Relaxed structures: Fm-3m Cu(111) on I41/amd YSi2(001)

15 cells of Cu(111) on 5 of YSi2(001), with [3-41] along [2-10]; the film is strained by −0.9% and −4.7% in the plane and +1.7% along its normal. The learned potential PET-MAD placed the film on the substrate, for up to three pairs of terminations. DFT then relaxed up to 6 Å on each side of the interface, with the rest of the substrate held and the rest of the film rigid, and the same atoms of each slab alone.

The interface (Cu90Si40Y20), relaxed in r2SCAN+rVV10:
150
Lattice="3.9527 7.9054 0 -7.9054 3.9527 0 0 0 38.4" pbc="T T F"
Si -5.926 3.947 6.654
Si -1.973 3.947 6.654
Si -5.926 7.899 6.654
Si -1.973 7.9 6.654
Si 1.979 7.9 6.654
Y -3.948 1.973 7.749
Y 0.004 1.974 7.749
Y -3.948 5.926 7.749
Y 0.004 5.926 7.749
Y -3.948 9.879 7.749
Si -5.926 3.949 8.941
Si -1.973 3.949 8.941
Si -5.926 7.902 8.941
Si -1.973 7.902 8.941
Si 1.98 7.902 8.941
Si -1.973 1.973 10.19
Si -5.926 5.926 10.19
Si -1.973 5.926 10.19
Si 1.98 5.926 10.19
Si -1.973 9.879 10.19
Y -3.953 3.951 11.382
Y 0 3.952 11.382
Y -3.953 7.904 11.382
Y 0 7.904 11.382
Y 3.953 7.904 11.382
Si -1.976 1.976 12.499
Si -5.929 5.929 12.499
Si -1.976 5.929 12.499
Si 1.976 5.929 12.499
Si -1.976 9.882 12.499
Si -3.953 1.976 13.751
Si 0 1.976 13.751
Si -3.953 5.929 13.751
Si 0 5.929 13.751
Si -3.953 9.882 13.751
Y -5.931 3.948 14.892
Y 1.974 3.95 14.87
Y -1.977 3.95 14.88
Y -1.973 7.905 14.886
Y 1.977 7.908 14.899
Si -0.025 1.944 16.082
Si -3.958 5.896 16.066
Si 0.017 5.955 16.077
Si -3.946 9.906 16.085
Si 0.004 9.869 16.101
Si -3.95 7.904 17.244
Si -3.959 3.928 17.33
Si -0.005 3.947 17.258
Si 0.02 7.914 17.352
Si 3.945 7.899 17.352
Y -5.923 5.911 18.308
Y -1.981 5.931 18.287
Y 1.953 5.937 18.384
Y -1.998 9.877 18.441
Y -1.934 1.94 18.466
Si 0.027 3.976 19.535
Si -4.054 7.858 19.512
Si -7.833 3.919 19.634
Si -3.771 3.973 19.613
Si -0.189 7.857 19.63
Cu -3.999 6.015 20.97
Cu -5.887 7.695 20.982
Cu -2.032 4.511 21.096
Cu -6.423 5.273 21.241
Cu 0.283 5.457 21.259
Cu -1.655 6.903 21.286
Cu -2.745 2.218 21.394
Cu 2.662 6.105 21.363
Cu -1.07 9.261 21.395
Cu -0.313 2.887 21.469
Cu -3.432 8.469 21.549
Cu -2.934 10.806 21.492
Cu -0.89 0.61 21.559
Cu -4.628 3.731 21.625
Cu 0.852 7.734 21.575
Cu -5.333 6.328 23.222
Cu 0.736 3.969 23.412
Cu -1.131 5.528 23.373
Cu 0.186 1.604 23.542
Cu -1.678 3.181 23.476
Cu -3.486 4.766 23.458
Cu 1.234 6.323 23.509
Cu -2.983 7.095 23.481
Cu -0.638 7.898 23.523
Cu -4.848 8.688 23.498
Cu -2.462 9.499 23.544
Cu -4.067 2.375 23.568
Cu -5.925 3.987 23.595
Cu 1.735 8.736 23.602
Cu -4.33 11.074 23.558
Cu 1.176 2.626 25.548
Cu -1.222 1.842 25.622
Cu -3.062 3.415 25.592
Cu -7.299 4.208 25.634
Cu -0.682 4.199 25.551
Cu -4.899 5.004 25.572
Cu 1.675 4.985 25.588
Cu -2.524 5.774 25.567
Cu -0.176 6.559 25.582
Cu -4.387 7.348 25.555
Cu 2.187 7.362 25.621
Cu -2.024 8.144 25.602
Cu 0.334 8.941 25.63
Cu -3.87 9.727 25.611
Cu -1.502 10.53 25.635
Cu -0.774 0.493 27.692
Cu -2.619 2.074 27.692
Cu -0.247 2.865 27.692
Cu -4.463 3.655 27.692
Cu -2.092 4.446 27.692
Cu -6.308 5.236 27.692
Cu 0.28 5.236 27.692
Cu -3.936 6.027 27.692
Cu 2.652 6.027 27.692
Cu -1.565 6.817 27.692
Cu -5.781 7.608 27.692
Cu 0.807 7.608 27.692
Cu -3.409 8.399 27.692
Cu -1.038 9.189 27.692
Cu -2.882 10.77 27.692
Cu 0.207 1.514 29.753
Cu -4.009 2.305 29.753
Cu -1.637 3.095 29.753
Cu -5.853 3.886 29.753
Cu 0.734 3.886 29.753
Cu -3.482 4.676 29.753
Cu -1.11 5.467 29.753
Cu -5.326 6.257 29.753
Cu 1.261 6.257 29.753
Cu -2.955 7.048 29.753
Cu -0.583 7.838 29.753
Cu -4.799 8.629 29.753
Cu 1.788 8.629 29.753
Cu -2.428 9.419 29.753
Cu -4.272 11.001 29.753
Cu -1.188 1.748 31.818
Cu 1.184 2.539 31.818
Cu -3.032 3.329 31.818
Cu -7.248 4.12 31.818
Cu -0.66 4.12 31.818
Cu -4.877 4.91 31.818
Cu 1.711 4.91 31.818
Cu -2.505 5.701 31.818
Cu -0.134 6.491 31.818
Cu -4.35 7.282 31.818
Cu 2.238 7.282 31.818
Cu -1.978 8.072 31.818
Cu 0.394 8.863 31.818
Cu -3.823 9.653 31.818
Cu -1.451 10.444 31.818

The strained slab of Fm-3m Cu(111) alone (Cu90), relaxed in r2SCAN+rVV10:
90
Lattice="3.9527 7.9054 0 -7.9054 3.9527 0 0 0 24" pbc="T T F"
Cu -0.801 0.552 6.767
Cu -2.645 2.133 6.767
Cu -0.273 2.923 6.767
Cu -4.49 3.714 6.767
Cu -2.118 4.504 6.767
Cu -6.334 5.295 6.767
Cu 0.254 5.295 6.767
Cu -3.962 6.085 6.766
Cu 2.625 6.085 6.767
Cu -1.591 6.876 6.766
Cu -5.807 7.666 6.766
Cu 0.781 7.667 6.767
Cu -3.436 8.457 6.767
Cu -1.064 9.248 6.767
Cu -2.909 10.829 6.767
Cu 0.178 1.569 8.855
Cu -4.038 2.36 8.855
Cu -1.666 3.15 8.855
Cu -5.883 3.941 8.855
Cu 0.705 3.941 8.855
Cu -3.511 4.731 8.855
Cu -1.139 5.522 8.855
Cu -5.356 6.312 8.854
Cu 1.232 6.313 8.855
Cu -2.984 7.103 8.854
Cu -0.613 7.894 8.855
Cu -4.829 8.684 8.855
Cu 1.759 8.684 8.855
Cu -2.458 9.475 8.855
Cu -4.302 11.056 8.855
Cu -1.216 1.8 10.942
Cu 1.155 2.591 10.941
Cu -3.061 3.381 10.942
Cu -7.278 4.172 10.942
Cu -0.69 4.172 10.941
Cu -4.906 4.962 10.941
Cu 1.682 4.962 10.942
Cu -2.534 5.753 10.941
Cu -0.163 6.543 10.941
Cu -4.379 7.334 10.941
Cu 2.209 7.334 10.942
Cu -2.008 8.124 10.942
Cu 0.364 8.915 10.942
Cu -3.852 9.706 10.942
Cu -1.48 10.496 10.942
Cu -0.766 0.447 13.037
Cu -2.61 2.028 13.037
Cu -0.239 2.819 13.037
Cu -4.455 3.609 13.037
Cu -2.083 4.4 13.037
Cu -6.3 5.19 13.037
Cu 0.288 5.19 13.037
Cu -3.928 5.981 13.037
Cu 2.66 5.981 13.037
Cu -1.556 6.772 13.037
Cu -5.773 7.562 13.037
Cu 0.815 7.562 13.037
Cu -3.401 8.353 13.037
Cu -1.029 9.143 13.037
Cu -2.874 10.724 13.037
Cu 0.216 1.468 15.098
Cu -4 2.259 15.098
Cu -1.629 3.049 15.098
Cu -5.845 3.84 15.098
Cu 0.743 3.84 15.098
Cu -3.474 4.63 15.098
Cu -1.102 5.421 15.098
Cu -5.318 6.212 15.098
Cu 1.27 6.212 15.098
Cu -2.946 7.002 15.098
Cu -0.575 7.793 15.098
Cu -4.791 8.583 15.098
Cu 1.797 8.583 15.098
Cu -2.42 9.374 15.098
Cu -4.264 10.955 15.098
Cu -1.179 1.702 17.163
Cu 1.192 2.493 17.163
Cu -3.024 3.283 17.163
Cu -7.24 4.074 17.163
Cu -0.652 4.074 17.163
Cu -4.868 4.864 17.163
Cu 1.719 4.864 17.163
Cu -2.497 5.655 17.163
Cu -0.125 6.445 17.163
Cu -4.341 7.236 17.163
Cu 2.247 7.236 17.163
Cu -1.97 8.027 17.163
Cu 0.402 8.817 17.163
Cu -3.814 9.608 17.163
Cu -1.443 10.398 17.163
